Relaxed structures: P-43m Cu3TaSe4(110) on Pca21 Bi2MoO6(100)

2 cells of Cu3TaSe4(110) on 1 of Bi2MoO6(100), with [001] along [001]; the film is strained by +1.8% and −2.6% in the plane and +0.1% along its normal. The learned potential PET-MAD placed the film on the substrate, for up to three pairs of terminations. DFT then relaxed up to 6 Å on each side of the interface, with the rest of the substrate held and the rest of the film rigid, and the same atoms of each slab alone.

The interface (28 Bi, 30 Cu, 14 Mo, 84 O, 40 Se and 10 Ta atoms), relaxed in r2SCAN+rVV10:
206
Lattice="5.4732 0 0 0 16.1837 0 0 0 53.76" pbc="T T F"
O 1.624 3.781 6.851
O 3.43 8.178 6.958
O 3.705 16.052 7.049
O 3.981 12.137 7.23
O 0.824 13.597 7.532
O 3.804 5.355 7.561
Bi 5.026 7.144 7.691
Bi 5.065 1.064 8.094
O 0.509 10.443 8.118
Mo 2.658 4.096 8.162
Mo 5.419 12.181 8.182
Bi 2.826 14.689 8.38
Bi 2.803 9.565 8.466
O 3.338 2.436 8.559
O 1.557 4.737 9.397
O 1.487 16.095 9.382
O 4.358 8.046 9.511
O 1.954 12.257 9.491
O 1.628 8.136 9.603
O 4.222 16.116 9.7
O 4.722 12.564 9.81
O 4.208 4.489 10.048
O 0.53 2.418 10.417
O 3.418 10.359 10.703
Bi 2.562 1.271 10.778
Bi 0.109 9.263 10.915
Mo 0.1 4.115 11.047
Bi 2.722 6.794 11.045
Mo 2.841 12.104 10.99
Bi 5.439 14.885 11.16
O 3.192 13.905 11.368
O 0.62 5.869 11.462
O 2.038 3.732 12.132
O 1.507 11.815 12.116
O 1.528 0.029 12.274
O 4.361 8.111 12.297
O 4.282 0.02 12.415
O 1.613 8.12 12.403
O 4.769 3.781 12.603
O 4.203 11.854 12.7
O 3.339 5.826 13.43
O 0.512 13.889 13.361
Bi 0.076 6.828 13.637
Bi 2.755 14.916 13.619
Mo 2.839 4.055 13.685
Bi 0.018 1.268 13.846
Bi 2.813 9.356 13.828
Mo 0.102 12.129 13.78
O 0.602 10.358 14.035
O 3.249 2.294 14.104
O 1.467 4.33 14.765
O 2.032 12.403 14.862
O 1.613 8.064 15.14
O 4.35 8.064 15.062
O 1.545 16.163 15.05
O 4.282 16.163 15.152
O 4.769 12.403 15.34
O 4.203 4.33 15.437
O 0.512 2.294 16.098
O 3.339 10.358 16.168
Bi 2.755 1.268 16.356
Bi 0.076 9.356 16.375
Mo 2.839 12.129 16.422
Mo 0.102 4.055 16.517
Bi 2.813 6.828 16.565
Bi 0.018 14.916 16.583
O 0.602 5.826 16.772
O 3.249 13.889 16.842
O 1.467 11.854 17.503
O 2.032 3.781 17.599
O 1.545 0.02 17.788
O 4.35 8.12 17.799
O 4.282 0.02 17.889
O 1.613 8.12 17.878
O 4.769 3.781 18.077
O 4.203 11.854 18.174
O 0.512 13.889 18.835
O 3.339 5.826 18.905
Bi 0.076 6.828 19.112
Bi 2.755 14.916 19.093
Mo 2.839 4.055 19.159
Bi 0.018 1.268 19.32
Bi 2.813 9.356 19.302
Mo 0.102 12.129 19.254
O 0.602 10.358 19.509
O 3.249 2.294 19.579
O 1.467 4.33 20.24
O 2.032 12.403 20.337
O 1.546 16.157 20.51
O 1.61 8.03 20.562
O 4.361 8.041 20.571
O 4.285 16.157 20.665
O 4.773 12.414 20.804
O 4.239 4.434 20.87
O 3.307 10.303 21.512
O 0.45 2.273 21.55
Bi 2.73 1.28 21.789
Bi 5.472 9.454 21.804
Mo 2.851 12.098 21.905
Mo 0.002 3.986 22.046
Bi 2.825 6.873 22.004
Bi 5.385 14.911 22.133
O 3.268 13.816 22.448
O 0.78 5.584 22.509
O 1.559 11.725 23.012
O 1.396 0.101 23.224
O 1.548 8.155 23.21
O 4.463 3.663 23.432
O 4.294 8.246 23.405
O 4.197 0.04 23.48
O 4.377 11.535 23.453
O 1.758 3.113 23.617
O 3.088 5.856 24.341
O 0.502 13.891 24.454
Bi 0.271 1.499 24.598
Bi 0.203 6.931 24.635
Bi 2.712 9.484 24.6
Bi 2.676 15.153 24.756
Mo 2.53 4.243 24.886
Mo 5.27 12.264 24.851
O 0.843 11.049 25.646
O 1.91 0.73 25.678
O 1.413 8.288 25.75
O 1.102 4.628 25.784
O 3.582 3.406 26.024
O 4.01 12.604 25.957
Se 4.175 8.383 26.977
Cu 3.077 1.873 27.065
Cu 0.884 9.57 27.128
Se 4.54 16.125 27.08
Se 1.43 6.265 28.938
Ta 3.021 0.037 29.012
Se 1.647 2.079 28.973
Ta 2.744 8.278 28.971
Se 1.655 14.243 28.99
Cu 0.047 8.243 29.126
Cu 0.308 0.044 29.166
Se 1.387 10.318 29.238
Cu 2.789 6.159 30.923
Cu 2.947 2.114 31.015
Se 4.257 4.18 30.971
Se 4.138 8.173 31.011
Se 4.292 12.254 30.99
Cu 2.929 14.273 31.031
Se 4.332 0.097 31.082
Cu 2.959 10.233 31.082
Se 1.496 2.16 32.997
Cu 0.147 4.175 32.996
Ta 2.887 4.17 32.996
Se 1.505 6.185 32.994
Se 1.496 10.252 32.997
Cu 0.147 12.266 32.996
Ta 2.887 12.262 32.996
Se 1.505 14.277 32.994
Se 4.271 0.124 34.955
Cu 2.9 2.147 34.982
Se 4.27 4.171 35.014
Cu 2.898 6.193 34.986
Se 4.271 8.216 34.955
Cu 2.9 10.239 34.982
Se 4.27 12.263 35.014
Cu 2.898 14.285 34.986
Cu 0.147 0.129 36.973
Ta 2.887 0.124 36.973
Se 1.505 2.139 36.971
Se 1.496 6.206 36.974
Cu 0.147 8.22 36.973
Ta 2.887 8.216 36.973
Se 1.505 10.231 36.971
Se 1.496 14.298 36.974
Se 4.271 4.17 38.932
Se 4.271 12.262 38.932
Se 4.27 0.125 38.991
Cu 2.898 2.147 38.963
Cu 2.9 6.193 38.96
Se 4.27 8.217 38.991
Cu 2.898 10.239 38.963
Cu 2.9 14.285 38.96
Ta 2.887 4.17 40.95
Se 1.505 6.185 40.949
Ta 2.887 12.262 40.95
Se 1.505 14.277 40.949
Se 1.496 2.16 40.951
Cu 0.147 4.175 40.95
Se 1.496 10.252 40.951
Cu 0.147 12.266 40.95
Se 4.252 0.087 42.925
Cu 2.943 2.127 42.904
Se 4.252 8.178 42.925
Cu 2.943 10.219 42.904
Se 4.271 4.175 42.964
Cu 2.843 6.167 42.962
Se 4.271 12.267 42.964
Cu 2.843 14.259 42.962
Se 1.493 2.192 44.841
Se 1.493 10.284 44.841
Cu 0.159 0.142 44.909
Cu 0.159 8.234 44.909
Ta 2.888 0.105 44.959
Se 1.514 6.223 44.985
Ta 2.888 8.196 44.959
Se 1.514 14.315 44.985
Cu 3.123 2.189 46.489
Cu 3.123 10.281 46.489
Se 4.328 0.287 46.955
Se 4.328 8.379 46.955

The strained slab of P-43m Cu3TaSe4(110) alone (30 Cu, 40 Se and 10 Ta atoms), relaxed in r2SCAN+rVV10:
80
Lattice="5.4732 0 0 0 16.1837 0 0 0 33.6" pbc="T T F"
Se 4.269 0.278 6.823
Se 4.2 7.948 7.087
Cu 3.038 2.176 7.256
Se 1.611 10.357 8.669
Ta 2.859 0.128 8.837
Cu 0.123 0.16 8.849
Se 1.561 5.939 8.775
Se 1.488 14.343 8.785
Se 1.446 2.207 8.935
Ta 2.66 8.147 8.872
Cu 5.321 8.924 8.969
Cu 4.865 6.529 9.279
Cu 2.777 10.326 10.749
Se 4.274 4.161 10.807
Cu 2.826 6.142 10.795
Se 4.233 12.281 10.8
Cu 2.824 14.287 10.801
Se 4.243 0.103 10.865
Cu 2.895 2.119 10.863
Se 4.082 8.254 10.958
Se 1.468 2.158 12.821
Cu 0.119 4.173 12.82
Ta 2.86 4.168 12.82
Se 1.477 6.183 12.819
Se 1.468 10.25 12.821
Cu 0.119 12.264 12.82
Ta 2.86 12.26 12.82
Se 1.477 14.275 12.819
Se 4.243 0.122 14.779
Cu 2.873 2.145 14.807
Se 4.243 4.169 14.838
Cu 2.87 6.191 14.81
Se 4.243 8.214 14.779
Cu 2.873 10.237 14.807
Se 4.243 12.261 14.838
Cu 2.87 14.283 14.81
Cu 0.119 0.127 16.797
Ta 2.86 0.122 16.797
Se 1.477 2.137 16.796
Se 1.468 6.204 16.798
Cu 0.119 8.219 16.797
Ta 2.86 8.214 16.797
Se 1.477 10.229 16.796
Se 1.468 14.296 16.798
Se 4.243 0.123 18.815
Cu 2.87 2.145 18.788
Se 4.243 4.168 18.756
Cu 2.873 6.191 18.784
Se 4.243 8.215 18.815
Cu 2.87 10.237 18.788
Se 4.243 12.26 18.756
Cu 2.873 14.283 18.784
Se 1.468 2.158 20.776
Cu 0.119 4.173 20.775
Ta 2.86 4.168 20.774
Se 1.477 6.183 20.773
Se 1.468 10.25 20.776
Cu 0.119 12.264 20.775
Ta 2.86 12.26 20.774
Se 1.477 14.275 20.773
Se 4.225 0.085 22.75
Cu 2.916 2.125 22.728
Se 4.225 8.177 22.75
Cu 2.916 10.217 22.728
Se 4.243 4.173 22.789
Cu 2.816 6.165 22.786
Se 4.243 12.265 22.789
Cu 2.816 14.257 22.786
Cu 0.131 0.14 24.733
Se 1.466 2.19 24.666
Cu 0.131 8.232 24.733
Se 1.466 10.282 24.666
Ta 2.86 0.103 24.783
Se 1.486 6.221 24.809
Ta 2.86 8.194 24.783
Se 1.486 14.313 24.809
Cu 3.095 2.187 26.313
Cu 3.095 10.279 26.313
Se 4.3 0.285 26.78
Se 4.3 8.377 26.78

The interface (28 Bi, 30 Cu, 14 Mo, 84 O, 40 Se and 10 Ta atoms), relaxed in r2SCAN+rVV10:
206
Lattice="5.4732 0 0 0 16.1837 0 0 0 53.76" pbc="T T F"
O 1.388 3.936 6.833
O 3.586 8.004 6.914
O 0.902 16.088 6.946
O 0.733 13.335 7.249
O 3.848 11.896 7.296
O 3.807 5.182 7.527
Bi 5.079 6.893 7.741
Bi 2.241 14.816 7.812
Mo 2.512 4.048 8.112
Mo 5.298 12.094 8.199
Bi 0.128 1.257 8.403
O 2.944 2.338 8.45
Bi 2.868 9.384 8.408
O 0.443 10.417 8.375
O 1.526 4.748 9.432
O 4.346 7.994 9.494
O 1.915 12.646 9.451
O 1.549 16.076 9.514
O 1.623 8.059 9.613
O 4.31 16.15 9.57
O 4.697 12.695 9.775
O 4.221 4.329 9.99
O 0.606 2.365 10.491
O 3.387 10.49 10.487
Bi 2.805 1.182 10.831
Bi 0.122 9.237 10.871
Mo 2.813 12.214 10.9
Mo 0.114 4.093 11.028
Bi 2.712 6.739 11.07
Bi 5.445 14.879 11.1
O 0.563 5.871 11.446
O 3.238 13.934 11.442
O 1.498 11.825 12.018
O 2.051 3.772 12.106
O 1.563 0.031 12.27
O 4.346 8.113 12.272
O 4.282 0.02 12.392
O 1.613 8.12 12.381
O 4.769 3.781 12.58
O 4.203 11.854 12.677
O 0.512 13.889 13.338
O 3.339 5.826 13.408
Bi 0.076 6.828 13.615
Bi 2.755 14.916 13.596
Mo 2.839 4.055 13.662
Bi 0.018 1.268 13.823
Bi 2.813 9.356 13.805
Mo 0.102 12.129 13.757
O 0.602 10.358 14.012
O 3.249 2.294 14.082
O 1.467 4.33 14.743
O 2.032 12.403 14.84
O 4.35 8.064 15.039
O 1.545 16.163 15.028
O 1.613 8.064 15.118
O 4.282 16.163 15.129
O 4.769 12.403 15.317
O 4.203 4.33 15.414
O 0.512 2.294 16.075
O 3.339 10.358 16.145
Bi 2.755 1.268 16.333
Bi 0.076 9.356 16.352
Mo 2.839 12.129 16.399
Mo 0.102 4.055 16.495
Bi 2.813 6.828 16.542
Bi 0.018 14.916 16.561
O 0.602 5.826 16.749
O 3.249 13.889 16.819
O 1.467 11.854 17.48
O 2.032 3.781 17.577
O 1.545 0.02 17.765
O 4.35 8.12 17.776
O 4.282 0.02 17.866
O 1.613 8.12 17.855
O 4.769 3.781 18.054
O 4.203 11.854 18.151
O 0.512 13.889 18.812
O 3.339 5.826 18.882
Mo 2.839 4.055 19.137
Bi 0.076 6.828 19.089
Bi 2.755 14.916 19.07
Mo 0.102 12.129 19.232
Bi 0.018 1.268 19.298
Bi 2.813 9.356 19.279
O 0.602 10.358 19.486
O 3.249 2.294 19.556
O 1.467 4.33 20.217
O 2.032 12.403 20.314
O 1.615 8.005 20.541
O 1.52 16.161 20.479
O 4.351 8.018 20.569
O 4.268 16.176 20.62
O 4.755 12.412 20.773
O 4.24 4.381 20.895
O 0.498 2.281 21.495
O 3.316 10.277 21.469
Bi 2.686 1.307 21.79
Bi 0.002 9.442 21.787
Mo 2.861 12.072 21.875
Mo 0.077 3.997 22.022
Bi 2.8 6.842 21.967
Bi 0.023 14.966 22.026
O 0.714 5.695 22.383
O 3.245 13.771 22.495
O 1.591 11.633 22.99
O 1.514 16.161 23.131
O 1.639 8.237 23.193
O 1.889 3.43 23.328
O 4.296 0.023 23.391
O 4.415 11.485 23.361
O 4.584 3.616 23.462
O 4.399 8.273 23.499
O 0.526 13.851 24.311
O 2.99 5.9 24.404
Bi 2.802 9.484 24.544
Bi 2.72 15.107 24.503
Bi 0.349 6.98 24.717
Mo 2.503 4.238 24.821
Mo 5.28 12.264 24.75
Bi 4.86 1.668 24.948
O 2.834 0.995 25.266
O 0.855 11.091 25.61
O 1.055 4.467 25.737
O 1.642 8.29 25.798
O 3.998 12.64 25.821
O 3.63 3.35 25.93
Cu 2.401 1.515 27.005
Se 5.154 15.798 26.973
Se 4.447 8.148 27.102
Cu 0.71 9.827 27.057
Se 1.917 6.017 28.931
Cu 3.742 16.061 28.933
Ta 0.564 8.006 28.995
Se 1.991 10.017 29.041
Se 2.343 14.077 28.994
Ta 1.029 16.084 28.971
Se 2.394 1.96 29.194
Cu 3.284 7.967 29.216
Cu 0.901 14.043 30.928
Cu 0.765 1.944 31.02
Se 4.871 3.953 30.974
Cu 0.732 6 31.015
Se 4.883 12.081 30.97
Se 5.037 16.063 30.95
Se 4.768 7.986 31.099
Cu 0.676 9.994 31.054
Se 2.18 1.958 32.987
Ta 0.789 3.969 32.986
Cu 3.529 3.973 32.986
Se 2.171 5.983 32.984
Se 2.18 10.05 32.987
Ta 0.789 12.06 32.986
Cu 3.529 12.065 32.986
Se 2.171 14.075 32.984
Se 4.878 8.014 34.945
Se 4.878 16.106 34.945
Cu 0.776 1.945 34.972
Se 4.879 3.969 35.004
Cu 0.778 5.991 34.976
Cu 0.776 10.037 34.972
Se 4.879 12.061 35.004
Cu 0.778 14.083 34.976
Se 2.171 1.937 36.961
Se 2.18 6.004 36.964
Ta 0.789 8.014 36.963
Cu 3.529 8.019 36.963
Se 2.171 10.029 36.961
Se 2.18 14.096 36.964
Ta 0.789 16.106 36.963
Cu 3.529 16.11 36.963
Se 4.878 3.968 38.922
Cu 0.776 5.991 38.95
Se 4.878 12.06 38.922
Cu 0.776 14.083 38.95
Cu 0.778 1.945 38.953
Se 4.879 8.015 38.981
Cu 0.778 10.037 38.953
Se 4.879 16.107 38.981
Se 2.18 1.958 40.941
Ta 0.789 3.969 40.94
Cu 3.529 3.973 40.94
Se 2.171 5.983 40.938
Se 2.18 10.05 40.941
Ta 0.789 12.06 40.94
Cu 3.529 12.065 40.94
Se 2.171 14.075 40.938
Cu 0.732 1.925 42.894
Se 4.897 7.977 42.915
Cu 0.732 10.017 42.894
Se 4.897 16.069 42.915
Se 4.878 3.973 42.954
Cu 0.833 5.965 42.952
Se 4.878 12.065 42.954
Cu 0.833 14.057 42.952
Se 2.182 1.99 44.831
Se 2.182 10.082 44.831
Ta 0.788 7.995 44.949
Cu 3.517 8.032 44.899
Ta 0.788 16.087 44.949
Cu 3.517 16.124 44.899
Se 2.162 6.021 44.975
Se 2.162 14.113 44.975
Cu 0.553 1.987 46.479
Cu 0.553 10.079 46.479
Se 4.821 0.085 46.945
Se 4.821 8.177 46.945

The interface (28 Bi, 30 Cu, 14 Mo, 84 O, 40 Se and 10 Ta atoms), relaxed in r2SCAN+rVV10:
206
Lattice="5.4732 0 0 0 16.1837 0 0 0 56" pbc="T T F"
O 0.641 2.631 7.131
O 3.973 4.407 7.177
Mo 5.419 3.985 8.03
Bi 2.608 1.427 8.067
O 0.845 5.534 8.223
Bi 2.945 6.802 8.261
O 1.353 0.148 9.136
O 2.049 3.17 9.276
O 4.317 8.051 9.338
O 3.936 0.397 9.403
O 1.659 8 9.414
O 4.774 3.413 9.62
O 4.006 11.87 9.785
O 0.697 13.583 9.928
O 3.322 5.587 9.995
Bi 2.605 14.966 10.399
Bi 0.158 6.933 10.615
Mo 2.899 3.902 10.735
Bi 2.876 9.364 10.737
Mo 5.433 12.153 10.721
Bi 5.423 1.206 10.753
O 0.657 10.473 10.879
O 3.328 2.275 11.367
O 1.552 4.372 11.742
O 2 12.529 11.892
O 4.366 8.083 12.047
O 1.579 16.036 11.963
O 1.621 8.087 12.106
O 4.278 16.048 12.108
O 4.264 4.445 12.345
O 4.766 12.605 12.322
O 3.389 10.415 13.043
O 0.501 2.339 13.06
Bi 2.804 1.132 13.352
Bi 0.058 9.381 13.365
Mo 2.824 12.169 13.383
Mo 0.102 4.055 13.511
Bi 2.813 6.828 13.559
Bi 0.018 14.916 13.577
O 0.602 5.826 13.766
O 3.249 13.889 13.835
O 1.467 11.854 14.496
O 2.032 3.781 14.593
O 1.545 0.02 14.781
O 4.35 8.12 14.793
O 4.282 0.02 14.883
O 1.613 8.12 14.871
O 4.769 3.781 15.071
O 4.203 11.854 15.168
O 0.512 13.889 15.829
O 3.339 5.826 15.898
Bi 0.076 6.828 16.105
Bi 2.755 14.916 16.087
Mo 2.839 4.055 16.153
Mo 0.102 12.129 16.248
Bi 0.018 1.268 16.314
Bi 2.813 9.356 16.296
O 0.602 10.358 16.503
O 3.249 2.294 16.573
O 1.467 4.33 17.234
O 2.032 12.403 17.331
O 4.35 8.064 17.53
O 1.545 16.163 17.519
O 1.613 8.064 17.609
O 4.282 16.163 17.62
O 4.769 12.403 17.808
O 4.203 4.33 17.905
O 0.512 2.294 18.566
O 3.339 10.358 18.636
Bi 2.755 1.268 18.824
Bi 0.076 9.356 18.843
Mo 2.839 12.129 18.89
Mo 0.102 4.055 18.985
Bi 2.813 6.828 19.033
Bi 0.018 14.916 19.052
O 0.602 5.826 19.24
O 3.249 13.889 19.31
O 1.467 11.854 19.971
O 2.032 3.781 20.068
O 1.545 0.02 20.256
O 1.613 8.12 20.346
O 4.35 8.12 20.267
O 4.282 0.02 20.357
O 4.769 3.781 20.545
O 4.203 11.854 20.642
O 0.512 13.889 21.303
O 3.339 5.826 21.373
Mo 2.807 4.056 21.644
Bi 0.038 6.832 21.553
Bi 2.701 14.778 21.563
Bi 0.053 1.088 21.78
Bi 2.777 9.374 21.77
Mo 0.075 12.155 21.765
O 3.263 2.36 22.115
O 0.646 10.425 22.089
O 1.488 4.428 22.771
O 1.977 12.639 22.9
O 4.323 8.082 23.007
O 1.584 8.113 23.078
O 1.528 15.962 23.063
O 4.301 15.969 23.14
O 4.678 12.502 23.228
O 4.248 4.434 23.513
O 0.662 2.286 23.909
O 3.329 10.428 24.293
Bi 2.788 1.057 24.442
Bi 0.086 9.305 24.401
Bi 2.817 6.856 24.459
Mo 2.655 12.103 24.494
Mo 0.016 3.797 24.556
Bi 5.442 14.838 24.628
O 3.483 13.435 25.326
O 0.832 5.218 25.378
O 1.222 11.841 25.428
O 1.441 7.887 25.748
O 4.303 7.921 25.659
O 1.387 0.04 25.78
O 4.285 0.061 25.854
O 4.57 2.981 25.891
O 1.883 2.719 26.342
O 3.611 5.385 26.511
Bi 0.062 6.748 26.896
Bi 0.163 1.227 27.039
Mo 2.845 3.943 27.313
O 1.567 4.684 28.297
O 3.893 3.191 28.439
Se 2.886 0.048 28.916
Se 2.901 8.143 28.993
Cu 1.601 14.355 29.281
Cu 1.711 6.174 29.438
Se 0.147 2.173 30.904
Se 0.145 10.318 30.891
Ta 1.495 0.189 30.962
Cu 4.239 0.189 30.954
Ta 1.498 8.32 30.989
Cu 4.24 8.34 31.023
Se 0.075 14.304 31.026
Se 0.079 6.292 31.116
Cu 1.474 2.231 32.928
Se 2.87 4.254 32.93
Cu 1.448 10.359 32.927
Se 2.874 12.348 32.933
Se 2.881 0.22 32.969
Cu 1.556 6.326 33.018
Se 2.873 8.366 33.02
Cu 1.527 14.383 32.976
Se 0.106 2.239 34.946
Cu 4.221 4.25 34.948
Ta 1.488 4.254 34.947
Se 0.097 6.264 34.949
Se 0.106 10.331 34.946
Ta 1.488 12.346 34.947
Cu 4.221 12.342 34.948
Se 0.097 14.356 34.949
Se 2.872 0.208 36.907
Cu 1.499 2.231 36.938
Cu 1.501 6.277 36.934
Se 2.872 8.3 36.907
Cu 1.499 10.323 36.938
Cu 1.501 14.369 36.934
Se 2.871 4.253 36.965
Se 2.871 12.345 36.965
Ta 1.488 0.208 38.924
Cu 4.221 0.204 38.925
Se 0.097 2.218 38.926
Se 0.106 6.285 38.923
Ta 1.488 8.3 38.924
Cu 4.221 8.296 38.925
Se 0.097 10.31 38.926
Se 0.106 14.377 38.923
Se 2.871 0.207 40.942
Cu 1.501 2.231 40.911
Se 2.872 4.255 40.884
Cu 1.499 6.277 40.915
Se 2.871 8.299 40.942
Cu 1.501 10.323 40.911
Se 2.872 12.346 40.884
Cu 1.499 14.369 40.915
Se 0.106 2.239 42.9
Cu 4.221 4.25 42.902
Ta 1.488 4.254 42.902
Se 0.097 6.264 42.903
Se 0.106 10.331 42.9
Ta 1.488 12.346 42.902
Cu 4.221 12.342 42.902
Se 0.097 14.356 42.903
Se 2.854 0.246 44.877
Cu 1.444 2.257 44.914
Se 2.872 4.25 44.916
Cu 1.545 6.298 44.855
Se 2.854 8.338 44.877
Cu 1.444 10.349 44.914
Se 2.872 12.341 44.916
Cu 1.545 14.389 44.855
Se 0.095 6.232 46.793
Se 0.095 14.324 46.793
Ta 1.489 0.228 46.911
Cu 4.233 0.19 46.861
Se 0.115 2.201 46.937
Ta 1.489 8.32 46.911
Cu 4.233 8.282 46.861
Se 0.115 10.293 46.937
Cu 1.724 6.235 48.441
Cu 1.724 14.327 48.441
Se 2.929 0.045 48.907
Se 2.929 8.137 48.907
